Relaxed structures from a DFT study of interstitial H near the interface of amorphous SiO2 on amorphous InGaZnO4

They can include metastable forms and reference structures, such as a clean host or a free molecule. Learned potentials proposed many of the starting structures, and made any amorphous part.

A periodic cell (Ga20HIn20O150Si35Zn20, net moment 1 μB), relaxed in HSE06:
246
Lattice="11 0 0 0 11 0 0 0 26.3236" pbc="T T T"
Si 9.308 10.073 0.097
O 7.617 9.958 0.176
O 9.745 0.547 0.409
O 6.7 1.893 0.415
O 1.547 7.496 0.515
Zn 8.833 2.149 0.593
O 4.632 3.757 0.563
Zn 0.408 5.818 0.552
Ga 6.27 0.15 0.722
O 2.171 2.48 0.712
O 2.148 10.444 0.802
In 5.383 5.8 0.922
O 9.505 6.065 0.968
O 6.624 7.463 1.117
O 9.989 9.041 1.174
Zn 2.992 3.859 1.944
In 8.593 7.606 1.862
Ga 0.932 8.694 1.928
O 1.009 4.723 2.119
In 1.885 0.982 2.185
O 9.025 3.229 2.178
O 6.046 10.762 2.481
O 4.311 5.398 2.679
Zn 4.616 9.374 2.746
Ga 10.673 3.6 2.848
O 2.731 8.453 2.849
O 0.002 7.454 3.099
O 0.752 10.233 3.118
O 5.972 2.818 3.203
O 0.402 1.976 3.263
O 3.111 2.5 3.433
O 3.506 10.931 3.353
Zn 7.843 2.493 3.473
O 8.171 8.543 3.648
Ga 5.541 4.494 3.805
Zn 3.673 6.984 3.77
O 7.003 5.596 3.929
Zn 0.839 5.86 3.889
Zn 7.419 10.292 3.859
In 5.04 1.173 4.036
H 2.07 4.042 4.012
O 8.543 0.842 4.244
Ga 2.238 9.842 4.164
O 5.144 8.206 4.289
O 10.356 4.507 4.495
In 10.628 0.617 4.649
In 9.963 8.141 4.769
Zn 6.845 7.39 4.859
O 2.425 6.168 4.984
Ga 2.551 2.204 5.2
O 6.171 10.87 5.277
O 1.718 0.567 5.397
In 8.412 4.939 5.378
O 4.747 4.559 5.467
O 7.295 3.166 5.596
O 2.617 9.022 5.725
O 10.527 9.834 5.702
O 8.586 6.95 5.816
O 4.241 1.859 5.907
Zn 5.065 9.306 6
O 0.186 7.016 6.126
O 10.106 1.861 6.306
Zn 10.866 3.655 6.337
Ga 3.154 4.978 6.323
In 7.93 1.256 6.365
O 1.874 3.538 6.359
Ga 1.891 7.528 6.538
Ga 5.653 3.532 6.76
O 6.235 7.951 6.985
O 9.452 4.788 7.287
In 1.997 10.488 7.261
O 2.994 6.381 7.478
Ga 10.019 6.622 7.527
O 8.175 10.521 7.466
O 6.125 1.839 7.605
Zn 10.04 9.821 7.584
O 4.247 10.151 7.576
Ga 4.499 0.973 7.663
O 6.599 4.919 7.683
O 4.008 3.886 7.914
Ga 7.529 8.857 7.908
O 2.737 1.257 8.188
O 1.588 8.623 8.197
Zn 10.356 1.654 8.346
O 9.218 8.124 8.26
O 8.479 2.231 8.448
Ga 2.378 3.021 8.446
Zn 5.708 6.633 8.416
O 0.306 10.977 8.444
Ga 7.967 4.033 8.608
O 0.545 3.241 8.776
O 0.365 6.156 8.803
Ga 6.803 1.491 9.404
In 2.29 6.972 9.422
O 4.352 7.644 9.52
O 6.847 9.129 9.612
O 5.025 0.719 9.679
Ga 10.781 4.673 9.679
In 4.748 9.625 9.724
Zn 4.817 4.081 9.835
O 6.618 3.31 9.932
O 8.947 4.893 9.934
Zn 0.914 9.646 9.993
O 3.104 3.02 10.25
O 6.3 6.144 10.441
O 3.496 5.559 10.582
O 7.66 0.731 10.838
O 2.853 10.127 10.753
In 8.342 9.704 10.91
O 10.301 10.355 10.859
In 3.144 1.125 11.005
O 1.385 7.999 11.108
Ga 7.937 5.838 11.226
O 0.533 4.97 11.342
Ga 4.783 6.735 11.328
O 9.77 2.507 11.456
Zn 2.367 4.281 11.532
O 8.987 7.266 11.686
In 7.742 2.658 11.817
Ga 10.587 0.896 11.865
O 1.284 1.584 12.004
O 4.748 8.486 12.075
O 5.729 2.501 12.36
In 0.132 6.903 12.363
Zn 10.569 3.835 12.636
O 7.604 4.631 12.58
In 2.697 8.912 12.738
O 7.571 9.486 12.819
O 3.617 1.139 13.072
O 4.575 5.71 13.084
O 9.934 0.037 13.428
O 2.198 6.855 13.395
Si 5.126 1.542 13.549
O 2.467 4.168 13.464
Zn 8.511 7.901 13.539
Ga 5.756 9.197 13.538
O 5.933 0.133 13.676
O 10.245 5.494 13.667
O 10.404 8.379 13.711
Zn 7.913 0.2 13.764
O 1.372 10.121 13.769
In 5.97 4.227 13.898
Si 3.127 5.62 13.904
In 1.92 2.061 14.006
O 8.237 2.094 14.017
O 10.87 2.681 14.164
Si 10.839 9.868 14.16
O 6.673 7.778 14.424
O 4.088 9.218 14.526
O 5.128 2.547 14.784
Si 9.476 2.54 14.987
Si 9.763 5.446 15.206
O 8.664 6.637 15.431
O 9.098 4.017 15.548
O 6.361 5.315 15.525
O 3.424 5.635 15.492
Si 7.019 6.735 15.634
O 10.362 10.016 15.719
O 2.116 1.994 15.977
O 0.041 5.679 16.148
Si 4.065 9.688 16.091
O 9.726 1.537 16.224
O 5.383 10.597 16.294
O 2.752 10.504 16.524
O 7.896 10.771 16.488
Si 9.504 0.001 16.664
Si 3.596 5.117 17.021
Si 2.474 0.989 17.148
O 4.392 3.737 17.082
O 6.667 7.396 17.061
O 4.238 8.453 17.1
Si 6.51 0.188 17.26
O 6.31 1.784 17.417
O 2.098 4.962 17.639
Si 0.581 5.51 17.645
Si 5.273 7.495 17.879
O 3.786 1.412 18.017
Si 4.956 2.522 17.951
O 4.462 6.111 17.967
O 1.272 0.917 18.226
O 9.928 10.753 18.192
O 0.552 6.995 18.294
O 10.598 4.541 18.497
O 6.461 10.532 18.738
Si 10.925 0.7 19.053
O 10.086 2.062 19.287
O 5.738 8.075 19.328
O 5.34 3.079 19.43
O 2.585 8.111 19.607
Si 1.145 7.381 19.729
Si 10.336 3.572 19.761
Si 5.862 9.598 19.902
O 4.338 9.953 20.335
O 0.274 0.027 20.469
O 3.104 3.988 20.453
O 0.159 8.393 20.51
O 1.346 6.028 20.573
O 0.636 3.523 20.705
Si 4.685 3.832 20.679
O 9.095 4.096 20.682
O 5.241 5.344 20.873
Si 3.322 8.822 20.866
Si 1.764 4.574 21.102
O 6.723 9.772 21.248
Si 0.604 9.72 21.338
O 4.036 7.651 21.743
O 2.175 9.579 21.715
O 4.947 2.991 22.032
Si 4.998 6.397 22.07
Si 8.803 3.957 22.265
O 6.463 6.95 22.414
O 7.521 3.027 22.529
O 1.908 4.724 22.696
O 10.822 9.805 22.726
O 8.887 8.03 22.841
Si 6.753 10.356 22.773
O 6.073 0.819 22.875
Si 6.097 2.416 22.998
O 10.13 3.41 23.001
O 8.523 5.404 22.992
O 8.332 10.595 23.09
Si 7.84 6.872 23.208
O 4.357 5.566 23.334
Si 9.426 9.462 23.409
O 6.097 9.35 23.827
Si 2.909 5.061 23.898
O 5.77 2.87 24.522
Si 10.544 3.451 24.569
O 2.351 6.342 24.734
O 0.718 2.375 24.827
O 2.955 3.696 24.785
O 7.56 6.906 24.813
O 9.68 9.404 24.993
O 2.963 0.92 25.086
O 10.858 4.95 25.143
O 2.829 9.084 25.064
O 9.119 3.181 25.331
Si 2.232 2.364 25.416
In 8.674 5.266 25.63
In 6.173 8.449 25.621
Si 2.745 7.581 25.705
Si 3.16 10.482 25.867
Si 5.934 3.207 26.092
O 4.295 7.279 26.182
O 6.854 4.55 26.314
O 4.765 10.318 26.316

A periodic cell (Ga40HIn40O300Si70Zn40, charge +1), relaxed in HSE06:
491
Lattice="11 11 0 -11 11 0 0 0 26.3236" pbc="T T T"
O -4.127 4.561 0.002
O -6.259 10.325 0.002
O -4.132 15.561 0.003
Si -1.698 10.083 0.081
Si 9.312 10.087 0.097
O -3.389 9.971 0.171
O 7.623 9.989 0.182
O -1.254 11.554 0.392
O 9.773 11.553 0.425
O -4.303 12.91 0.417
O 6.712 12.909 0.417
O 1.559 7.505 0.53
Zn 8.841 13.149 0.546
Zn -2.152 13.162 0.544
O -6.37 14.785 0.545
O 4.64 14.774 0.548
O 1.541 18.504 0.518
Zn 0.427 5.82 0.551
Zn 0.431 16.813 0.583
O 2.121 2.506 0.672
Ga -4.74 11.162 0.692
Ga 6.263 11.169 0.716
O 2.167 13.52 0.691
O -8.886 10.456 0.781
O 2.159 10.457 0.807
In -5.617 5.805 0.915
In 5.403 5.821 0.914
O -1.475 6.066 0.979
O -1.476 17.057 0.994
O -4.363 7.461 1.103
O 6.658 7.473 1.12
O -1.014 9.058 1.162
O -1.015 20.046 1.17
Zn 3.004 3.876 1.895
In -2.399 7.62 1.854
Ga 0.921 8.731 1.914
In -2.379 18.6 1.901
Ga 0.898 19.72 1.915
Zn 2.973 14.897 1.96
In -9.141 12.011 2.143
O -1.946 14.243 2.129
O -1.93 3.202 2.151
O 1.045 4.743 2.16
In 1.916 12.027 2.159
O 1.051 15.755 2.186
O -4.988 10.812 2.459
O 6.019 10.793 2.478
O 4.329 5.438 2.674
Zn -6.436 9.409 2.696
O 4.301 16.42 2.674
O -8.327 8.484 2.843
Zn 4.588 9.412 2.765
Ga -0.318 14.634 2.846
Ga -0.317 3.625 2.853
O 2.688 8.49 2.885
O -0.048 7.508 3.09
O 0.73 10.273 3.091
O -0.058 18.492 3.101
O 0.707 21.281 3.107
O 0.41 13.003 3.231
O -5.006 13.897 3.2
O 5.978 13.855 3.199
O -7.537 10.951 3.309
O -7.87 13.537 3.331
O 0.493 2.062 3.375
O 3.485 10.954 3.376
Zn -3.161 13.501 3.366
O 3.102 13.537 3.408
Zn 7.84 13.51 3.42
O -2.877 8.585 3.628
Zn 3.67 7.007 3.722
O 8.145 8.566 3.675
Zn 3.629 18.008 3.73
Zn 0.789 5.912 3.825
Zn 7.396 10.323 3.843
Ga 5.521 15.522 3.809
Ga -5.448 15.559 3.821
O -4.015 5.624 3.92
Zn -3.66 10.322 3.866
In -6.019 12.246 3.92
O -3.974 16.641 3.949
Zn 0.77 16.903 3.938
In 5.011 12.225 4.019
O -5.89 8.242 4.235
Ga -8.799 9.883 4.154
Ga 2.195 9.901 4.188
O -2.515 11.888 4.233
O 8.537 11.871 4.221
O 5.113 8.24 4.309
O -0.681 4.573 4.463
In -0.424 11.6 4.503
O -0.646 15.519 4.479
In -0.392 0.641 4.646
Zn -4.198 7.415 4.823
In -1.103 8.174 4.76
In -1.057 19.198 4.784
O 2.384 6.183 4.919
Zn 6.832 7.41 4.896
O 2.404 17.179 4.95
Ga -8.556 13.25 5.031
Ga 2.494 13.215 5.131
O 6.167 10.927 5.269
O -4.924 10.957 5.256
In -2.525 15.939 5.338
In -2.616 4.977 5.378
O -9.286 11.573 5.373
O 1.646 11.585 5.377
O 4.727 15.58 5.471
O -6.254 15.666 5.481
O 7.265 14.21 5.613
O -8.389 9.046 5.71
O -0.561 9.887 5.661
O -3.737 14.229 5.67
O -0.48 20.877 5.736
O -2.462 6.991 5.824
O 2.499 9.091 5.778
O -6.832 12.958 5.763
O -2.394 17.956 5.848
Zn -5.997 9.31 5.946
O 4.177 12.857 5.884
Zn 5.064 9.357 5.994
O 1.806 3.619 6.107
O 0.133 7.096 6.14
O 0.178 18.054 6.113
O -0.887 12.855 6.234
O 1.832 14.586 6.176
O -0.92 1.904 6.289
Zn -0.157 3.698 6.295
Ga 3.108 4.974 6.316
Ga 1.884 7.482 6.33
In 7.894 12.295 6.341
Ga 3.102 15.975 6.285
In -3.162 12.285 6.351
Ga 1.887 18.546 6.517
Zn -0.096 14.614 6.69
Ga -5.362 14.617 6.758
Ga 5.626 14.562 6.767
O -4.83 7.959 6.946
O 6.237 7.976 6.964
H -0.52 12.311 7.003
In -9.063 10.515 7.245
O -1.559 4.838 7.286
In 1.804 10.58 7.292
Ga -6.583 11.994 7.347
O -1.595 15.822 7.317
O 2.9 6.442 7.427
O -2.944 10.529 7.4
Ga -1.008 6.675 7.546
Zn -1.052 9.871 7.548
O -6.752 10.189 7.543
O 8.139 10.583 7.478
O 2.945 17.368 7.466
Ga -1.037 17.689 7.488
O 4.241 10.161 7.566
Ga 4.442 11.981 7.601
O -5.023 12.884 7.615
O 6.07 12.859 7.599
Zn -0.995 20.889 7.614
O -4.437 4.944 7.704
O -4.477 15.942 7.788
O 3.901 3.947 7.878
Ga -3.541 8.864 7.874
Ga 7.504 8.912 7.893
O 3.967 14.879 7.913
O -8.241 12.279 8.122
O -0.033 11.356 8.186
O 2.696 12.253 8.204
O 1.596 19.664 8.192
Zn -0.665 1.711 8.318
O -1.828 8.182 8.266
O -1.815 19.191 8.259
Zn -5.335 6.648 8.391
Zn 5.73 6.685 8.437
O 1.477 8.844 8.393
O -2.612 13.241 8.35
O 8.454 13.272 8.422
Ga 2.399 3.003 8.536
O -10.712 11.037 8.455
Ga 2.391 14.016 8.534
Ga -3.047 4.065 8.604
Ga -3.046 15.036 8.596
O 0.573 3.296 8.732
O 0.609 14.426 8.657
O 0.335 6.229 8.827
O 0.28 17.295 8.823
In 2.274 7.038 9.375
Zn -1.292 12.231 9.433
Ga -4.359 12.49 9.381
Ga 6.767 12.518 9.379
In 2.269 17.992 9.405
O -6.669 7.656 9.502
O 4.346 7.653 9.504
O -4.175 9.096 9.598
O 6.815 9.134 9.601
Ga -0.211 15.757 9.631
Ga -0.208 4.711 9.666
In -6.282 9.636 9.687
In 4.716 9.644 9.671
O 5.002 11.733 9.694
Zn -6.17 15.142 9.816
Zn 4.821 15.113 9.822
O -2.046 4.904 9.933
O -5.97 11.665 9.889
O 6.611 14.329 9.936
O -4.404 14.287 9.957
O -2.047 15.797 9.971
Zn 0.923 20.65 10.001
Zn 0.978 9.602 10.144
O -7.845 14.003 10.281
O 3.136 14.008 10.301
O -4.707 6.155 10.436
O -3.119 11.705 10.536
O -4.693 17.125 10.471
O 3.486 5.577 10.557
O 3.491 16.571 10.568
O -8.177 10.117 10.763
O 2.893 10.125 10.843
O -0.652 10.47 10.771
O 7.65 11.756 10.794
In -2.62 9.559 10.879
In 8.321 9.753 10.868
O 10.299 10.343 10.857
In -7.783 12.103 11.067
In 3.26 12.121 11.077
O 1.386 18.981 11.114
Ga -3.065 5.86 11.209
O 1.433 7.958 11.178
Ga -3.053 16.783 11.239
O 0.55 4.95 11.337
Ga -6.223 6.742 11.319
Ga 4.782 6.723 11.335
O -1.164 13.34 11.344
O 0.543 15.944 11.311
O -1.208 2.48 11.439
Zn 2.395 4.283 11.534
Zn 2.387 15.3 11.54
O -2.018 7.324 11.633
O -1.989 18.186 11.704
In -3.224 13.567 11.775
In 7.762 13.66 11.8
Ga -0.379 0.877 11.863
O 1.319 1.569 12.016
O 4.779 8.441 12.108
O -6.256 8.473 12.083
Ga -0.278 11.836 12.059
O 1.378 12.571 12.064
O -5.201 13.363 12.35
In 0.209 6.845 12.419
O 5.76 13.475 12.38
In 0.14 17.878 12.362
Zn -0.411 3.8 12.621
O -3.382 4.643 12.559
Zn -0.414 14.791 12.556
O -3.342 15.525 12.563
In -8.305 8.903 12.736
In 2.763 8.875 12.792
O -3.412 9.486 12.782
O 7.595 9.48 12.784
O 4.606 5.646 13.069
O -7.351 12.103 13.133
O 3.673 12.117 13.15
O 4.589 16.706 13.081
O 2.241 6.812 13.432
O 9.96 11.024 13.431
O 2.21 17.848 13.4
O 2.49 4.132 13.466
Zn -2.479 7.887 13.523
Ga -5.248 9.161 13.543
Ga 5.802 9.18 13.545
O -1.045 10.915 13.47
O 2.488 15.176 13.476
Zn -2.465 18.898 13.507
O -0.774 5.464 13.65
Si -5.828 12.486 13.58
Si 5.19 12.529 13.595
O -0.709 16.428 13.646
O -5.04 11.071 13.741
O 5.992 11.118 13.714
O -0.577 19.362 13.709
O -0.582 8.294 13.751
O 1.384 10.041 13.794
O -9.612 10.113 13.785
Zn 7.962 11.184 13.774
Si 3.171 5.568 13.916
Zn -3.073 11.117 13.863
In -4.971 15.19 13.889
In 5.999 15.233 13.892
Si 3.151 16.63 13.917
In 1.932 2.031 14.026
O -2.709 13.019 13.953
O 8.267 13.093 13.998
O -0.122 13.587 14.047
In 2.011 13.12 14.051
O -0.107 2.677 14.165
Si -0.128 9.767 14.228
Si -0.144 20.85 14.169
O -4.284 7.776 14.418
O 6.735 7.774 14.428
O -6.904 9.183 14.544
O 4.135 9.208 14.542
O -5.791 13.527 14.784
O 5.184 13.556 14.811
Si -1.485 13.484 14.935
Si -1.503 2.531 14.984
Si -1.221 5.428 15.207
Si -1.195 16.398 15.185
O -2.312 6.621 15.445
O -2.292 17.584 15.422
O -4.626 5.321 15.521
O 3.48 5.599 15.496
O -1.851 14.954 15.504
O -4.601 16.3 15.502
O 3.449 16.636 15.503
O -1.887 4.003 15.554
Si -3.954 6.732 15.641
Si -3.932 17.714 15.631
O -0.633 20.994 15.722
O -0.619 9.932 15.774
O -8.851 12.986 15.993
O 2.091 12.997 16.019
O 0.078 5.661 16.119
Si -6.926 9.666 16.106
Si 4.098 9.685 16.106
O 0.08 16.633 16.127
O -1.247 1.522 16.212
O -1.214 12.479 16.163
O -5.608 10.578 16.311
O 5.401 10.608 16.31
O -3.088 10.771 16.449
O -8.235 10.49 16.535
O 2.776 10.502 16.517
O 7.913 10.776 16.488
Si -1.476 10.968 16.67
Si 9.522 10.991 16.668
Si 3.633 5.099 17.032
Si 3.619 16.115 17.034
O -4.311 7.405 17.058
O 6.706 7.371 17.056
O -6.748 8.436 17.12
O 4.279 8.445 17.107
O -6.58 14.714 17.091
O 4.395 14.724 17.084
Si -8.504 11.974 17.165
Si 2.483 11.973 17.17
Si -4.471 11.17 17.262
Si 6.535 11.192 17.274
O -4.667 12.765 17.43
O 6.324 12.785 17.436
O 2.128 4.963 17.634
Si 0.609 5.511 17.625
Si 0.6 16.512 17.637
O 2.122 15.975 17.651
Si -5.7 7.485 17.891
Si 5.315 7.481 17.881
O 4.502 6.097 17.968
O -7.189 12.391 18.033
O 3.796 12.405 18.03
Si -6.021 13.504 17.971
Si 4.966 13.518 17.964
O 4.504 17.093 17.976
O -1.09 10.761 18.207
O 9.946 10.752 18.194
O -9.708 11.907 18.238
O 1.281 11.866 18.241
O 0.574 7.003 18.26
O 0.554 18.005 18.266
O -0.381 4.548 18.474
O -0.39 15.548 18.485
O -4.487 10.504 18.732
O 6.498 10.527 18.745
Si -0.063 0.707 19.057
Si -0.076 11.7 19.066
O -0.898 2.074 19.266
O -5.229 8.061 19.337
O 5.781 8.067 19.326
O -0.897 13.075 19.266
O -5.644 14.073 19.444
O 5.343 14.084 19.438
O 2.6 8.117 19.582
O 2.588 19.116 19.583
Si -0.649 3.583 19.742
Si 1.158 7.391 19.7
Si 1.143 18.395 19.705
Si -0.65 14.582 19.752
Si -5.114 9.589 19.901
Si 5.89 9.592 19.903
O -6.646 9.949 20.301
O 4.359 9.947 20.312
O 3.12 4.004 20.456
O 1.353 6.038 20.545
O 0.172 8.406 20.48
O -10.733 11.046 20.482
O 0.251 11.039 20.49
O 3.116 15.02 20.456
O 1.334 17.04 20.55
O 0.164 19.413 20.486
O 0.649 3.536 20.689
O -1.897 4.109 20.652
O 0.652 14.53 20.692
Si -6.3 14.839 20.685
Si 4.694 14.845 20.686
O -1.895 15.105 20.667
Si -7.671 8.829 20.839
Si 3.334 8.826 20.844
O 5.264 5.348 20.876
O 5.268 16.35 20.877
Si 1.772 4.591 21.091
Si 1.766 15.595 21.094
Si 0.613 9.72 21.331
O -4.272 9.779 21.254
O 6.735 9.771 21.256
Si 0.613 20.729 21.331
O -6.963 7.657 21.72
O 4.041 7.654 21.725
O -8.812 9.594 21.688
O 2.188 9.59 21.688
O -6.045 14.001 22.04
O 4.947 14 22.038
Si -5.997 6.411 22.063
Si 5.007 6.407 22.067
Si -2.197 3.973 22.234
Si -2.186 14.977 22.252
O -4.543 6.981 22.422
O 6.464 6.969 22.425
O -3.464 14.042 22.519
O 7.527 14.035 22.498
O 1.904 4.761 22.686
O -0.155 9.781 22.729
O 1.902 15.759 22.687
O -0.156 20.797 22.728
O -2.11 8.037 22.826
Si -4.23 10.371 22.775
Si 6.772 10.369 22.775
O -2.109 19.046 22.841
O -4.906 11.835 22.88
O 6.086 11.83 22.873
O -0.866 3.44 22.973
O -2.484 5.416 22.961
Si -4.885 13.432 22.996
Si 6.11 13.427 22.99
O -0.85 14.445 22.984
O -2.47 16.423 22.973
O -2.647 10.605 23.076
O 8.353 10.615 23.08
Si -3.157 6.88 23.195
Si -3.152 17.885 23.205
O 4.358 5.579 23.329
O 4.358 16.584 23.325
Si -1.564 9.462 23.397
Si 9.439 9.475 23.405
O -4.888 9.377 23.839
O 6.124 9.368 23.839
Si 2.911 5.073 23.89
Si 2.912 16.075 23.888
Si -0.456 3.463 24.538
O -5.212 13.892 24.519
O 5.799 13.888 24.516
Si -0.446 14.472 24.553
O 2.358 17.343 24.744
O 0.71 2.374 24.774
O 2.954 3.694 24.756
O 2.365 6.341 24.756
O -3.423 6.909 24.805
O 0.72 13.386 24.809
O 2.966 14.699 24.755
O -3.423 17.911 24.815
O -1.327 9.403 24.984
O -1.319 20.423 24.992
O -0.132 4.949 25.146
O -8.18 9.086 25.058
O 2.827 9.092 25.067
O -8.044 11.925 25.072
O 2.961 11.93 25.083
O -0.128 15.956 25.164
O -1.883 3.193 25.297
O -1.884 14.202 25.295
Si 2.216 2.369 25.379
Si 2.235 13.38 25.398
In -2.312 5.278 25.633
In -4.82 8.443 25.612
In 6.203 8.463 25.627
In -2.308 16.284 25.643
Si 2.756 7.591 25.714
Si 2.74 18.587 25.709
Si -7.859 10.488 25.855
Si 3.163 10.494 25.861
Si -5.06 14.228 26.087
Si 5.948 14.225 26.087
O -6.707 7.297 26.193
O 4.308 7.304 26.195
O 4.766 10.334 26.31
